Relaxed structures: Fm-3m CaO(100) on R-3c AlF3(11-20)

6 cells of CaO(100) on 2 of AlF3(11-20), with [011] along [2-201]; the film is strained by +3.6% and −3.3% in the plane and +0.2% along its normal. The learned potential PET-MAD placed the film on the substrate, for up to three pairs of terminations. DFT then relaxed up to 6 Å on each side of the interface, with the rest of the substrate held and the rest of the film rigid, and the same atoms of each slab alone.

The strained slab of Fm-3m CaO(100) alone (48 Ca and 48 O atoms), relaxed in r2SCAN+rVV10:
96
Lattice="0.3954 6.9142 0 -9.9938 0 0 0 0 30.24" pbc="T T F"
O -8.295 0.047 6.795
O -4.964 0.047 6.795
O -1.633 0.047 6.795
Ca -9.861 1.776 6.774
Ca -6.53 1.776 6.774
Ca -3.199 1.776 6.774
O -8.097 3.504 6.795
O -4.766 3.504 6.795
O -1.435 3.504 6.795
Ca -9.663 5.233 6.774
Ca -6.332 5.233 6.774
Ca -3.001 5.233 6.774
Ca -8.295 0.048 9.133
Ca -4.963 0.048 9.133
Ca -1.632 0.048 9.133
O -9.861 1.777 9.123
O -6.53 1.777 9.123
O -3.199 1.777 9.123
Ca -8.097 3.505 9.133
Ca -4.766 3.505 9.133
Ca -1.434 3.505 9.133
O -9.664 5.234 9.123
O -6.332 5.234 9.123
O -3.001 5.234 9.123
O -8.295 0.049 11.519
O -4.963 0.049 11.519
O -1.632 0.049 11.519
Ca -9.861 1.777 11.519
Ca -6.53 1.777 11.519
Ca -3.199 1.777 11.519
O -8.097 3.506 11.519
O -4.766 3.506 11.519
O -1.434 3.506 11.519
Ca -9.664 5.234 11.519
Ca -6.332 5.234 11.519
Ca -3.001 5.234 11.519
Ca -8.295 0.049 13.92
Ca -4.963 0.049 13.92
Ca -1.632 0.049 13.92
O -9.861 1.777 13.92
O -6.53 1.777 13.92
O -3.199 1.777 13.92
Ca -8.097 3.506 13.92
Ca -4.766 3.506 13.92
Ca -1.434 3.506 13.92
O -9.664 5.234 13.92
O -6.332 5.234 13.92
O -3.001 5.234 13.92
O -8.295 0.049 16.321
O -4.963 0.049 16.321
O -1.632 0.049 16.321
Ca -9.861 1.777 16.321
Ca -6.53 1.777 16.321
Ca -3.199 1.777 16.321
O -8.097 3.506 16.321
O -4.766 3.506 16.321
O -1.434 3.506 16.321
Ca -9.664 5.234 16.321
Ca -6.332 5.234 16.321
Ca -3.001 5.234 16.321
Ca -8.295 0.049 18.723
Ca -4.963 0.049 18.723
Ca -1.632 0.049 18.723
O -9.861 1.777 18.723
O -6.53 1.777 18.723
O -3.199 1.777 18.723
Ca -8.097 3.506 18.723
Ca -4.766 3.506 18.723
Ca -1.434 3.506 18.723
O -9.664 5.234 18.723
O -6.332 5.234 18.723
O -3.001 5.234 18.723
O -8.297 0.046 21.103
O -4.966 0.046 21.103
O -1.634 0.046 21.103
Ca -9.858 1.778 21.113
Ca -6.527 1.778 21.113
Ca -3.196 1.778 21.113
O -8.099 3.503 21.103
O -4.768 3.503 21.103
O -1.437 3.503 21.103
Ca -9.661 5.235 21.113
Ca -6.33 5.235 21.113
Ca -2.998 5.235 21.113
O -9.863 1.773 23.444
O -6.532 1.773 23.444
O -3.2 1.773 23.444
O -9.665 5.23 23.444
O -6.334 5.23 23.444
O -3.003 5.23 23.444
Ca -8.293 0.046 23.477
Ca -4.962 0.046 23.477
Ca -1.631 0.046 23.477
Ca -8.096 3.503 23.477
Ca -4.764 3.503 23.477
Ca -1.433 3.503 23.477
